Relaxed crystal structures

RbAu(SO4)2 (P-1), relaxed in HSE06+D3:
{"group": "P-1", "cell": {"a": 4.215, "b": 4.953, "c": 8.811, "alpha": 76.59, "beta": 88.39, "gamma": 73.99}, "sites": [["Rb", "1a", 0, 0, 0], ["Au", "1g", 0, 0.5, 0.5], ["S", "2i", 0.4495, 0.6265, 0.7325], ["O", "2i", 0.2174, 0.7388, 0.5879], ["O", "2i", 0.2466, 0.5913, 0.3102], ["O", "2i", 0.315, 0.4626, 0.861], ["O", "2i", 0.4725, 0.1239, 0.2418]]}

KH2PO3S (Cm), relaxed in HSE06+D3:
{"group": "Cm", "cell": {"a": 6.437, "b": 6.256, "c": 5.84, "beta": 109.34}, "sites": [["K", "2a", 0, 0, 0], ["H", "4b", 0.1712, 0.1886, 0.5815], ["P", "2a", 0.4991, 0, 0.5008], ["O", "2a", 0.2575, 0, 0.4837], ["O", "4b", 0.1113, 0.304, 0.665], ["S", "2a", 0.5477, 0, 0.1857]]}

Rb2S (Pnma), relaxed in HSE06+D3:
{"group": "Pnma", "cell": {"a": 7.986, "b": 4.96, "c": 9.804}, "sites": [["Rb", "4c", 0.0291, 0.25, 0.1765], ["Rb", "4c", 0.151, 0.25, 0.5727], ["S", "4c", 0.2458, 0.25, 0.8863]]}

Cs2S3 (Cmc21), relaxed in HSE06+D3:
{"group": "Cmc2_1", "cell": {"a": 7.572, "b": 10.841, "c": 7.84}, "sites": [["Cs", "4a", 0, 0.068, 0], ["Cs", "4a", 0, 0.4005, 0.7758], ["S", "4a", 0, 0.2905, 0.3104], ["S", "8b", 0.2192, 0.3315, 0.1625]]}

Tl3NbS4 (I-43m), relaxed in HSE06+D3:
{"group": "I-43m", "cell": {"a": 7.559}, "sites": [["Tl", "6b", 0, 0.5, 0.5], ["Nb", "2a", 0, 0, 0], ["S", "8c", 0.173, 0.173, 0.173]]}

CdSbS2Br (C2/m), relaxed in HSE06+D3:
{"group": "C2/m", "cell": {"a": 12.712, "b": 3.893, "c": 9.505, "beta": 91.48}, "sites": [["Cd", "2a", 0, 0, 0], ["Cd", "2c", 0, 0, 0.5], ["Sb", "4i", 0.2833, 0, 0.1908], ["S", "4i", 0.0851, 0, 0.7579], ["S", "4i", 0.353, 0, 0.9498], ["Br", "4i", 0.3616, 0, 0.5771]]}

NaSbS2 (C2/c), relaxed in HSE06+D3:
{"group": "C2/c", "cell": {"a": 8.064, "b": 7.978, "c": 6.735, "beta": 124.72}, "sites": [["Na", "4e", 0, 0.1347, 0.25], ["Sb", "4e", 0, 0.6093, 0.25], ["S", "8f", 0.225, 0.4092, 0.2419]]}

BiRhS (P213), relaxed in HSE06+D3:
{"group": "P2_13", "cell": {"a": 6.053}, "sites": [["Bi", "4a", 0.3716, 0.3716, 0.3716], ["Rh", "4a", 0.0218, 0.0218, 0.0218], ["S", "4a", 0.6182, 0.6182, 0.6182]]}

ErAgS2 (I41md), relaxed in HSE06+D3:
{"group": "I4_1md", "cell": {"a": 5.32, "c": 11.599}, "sites": [["Ag", "4a", 0, 0, 0], ["Er", "4a", 0, 0, 0.4661], ["S", "4a", 0, 0, 0.2336], ["S", "4a", 0, 0, 0.6952]]}
